Crystal record: FrHgCu2S2 (C2/m)

This crystal was derived from FrAuCu2S2 (C2/m; itself a constructed crystal) by replacing Au by Hg.

VASP relaxed the cell in PBEsol, with PBE PAW potentials (S, Cu, Hg, Fr_sv), a 500 eV cutoff, Gaussian smearing of 0.1 eV. That geometry also served for the hybrid HSE06 (VASP). A copy was also relaxed with r2SCAN (VASP) and BEEF-vdW (VASP).

Computing times, on virtual CPUs of a shared Intel Xeon server
Method | k-points | One run
PBEsol (VASP) | 8×8×6 | 3.7 min on 2 CPUs
BEEF-vdW (VASP) | 8×8×6 | 2.9 min on 4 CPUs
r2SCAN (VASP) | 8×8×6 | 3 min on 16 CPUs
HSE06 (VASP) | 8×8×6 | 58 min on 16 CPUs
One run is the wall time to compute the 6-atom cell from scratch, at fixed geometry with those k-points, plus any analysis of its bands, orbitals and charges, which differs between methods. HSE06 (VASP) takes its exact exchange from every second k-point along each axis.

The cell's proportions changed by 60% as it relaxed. The formation energy's elemental references include the S8 molecule. HSE06 tends to make a metal's bands too wide and its moments too large, so a GGA is often nearer to measurement. BEEF-vdW is a GGA with nonlocal correlation for dispersion forces, fitted with surface chemistry in mind. The density of states is a broadened average over interpolated bands, and can be 20% or more from the value at the Fermi level itself.

data_FrHgCu2S2
_symmetry_space_group_name_H-M 'C2/m'
_symmetry_Int_Tables_number 12
_cell_length_a 9.156
_cell_length_b 5.206
_cell_length_c 7.624
_cell_angle_alpha 90
_cell_angle_beta 112.08
_cell_angle_gamma 90
loop_
_atom_site_label
_atom_site_fract_x
_atom_site_fract_y
_atom_site_fract_z
S1 0.2322 0 0.7169
Cu1 0.25 0.25 0.5
Hg1 0 0.5 0.5
Fr1 0 0 0

Property | Method and value
Formation energy (eV/atom) | PBEsol gives −0.367, BEEF-vdW gives −0.418
Volume per atom (Å³) | PBEsol gives 28.06, r2SCAN gives 29.43, BEEF-vdW gives 31.96
Bulk modulus (GPa) | PBEsol gives 22
Density of states at E_F (states/eV per atom) | PBEsol gives 0.57, HSE06 gives 0.34, r2SCAN gives 0.55, BEEF-vdW gives 0.68
Shear modulus (GPa) | PBEsol gives 9
Debye temperature from elasticity (K) | PBEsol gives 134

It has no band gap in PBEsol, and the states at the Fermi level are mainly Cu d, S p and Hg s. It has none in HSE06 either. The machine-learned potential PET-MAD-S 1.6 has no result, as it relaxes the parent to another structure.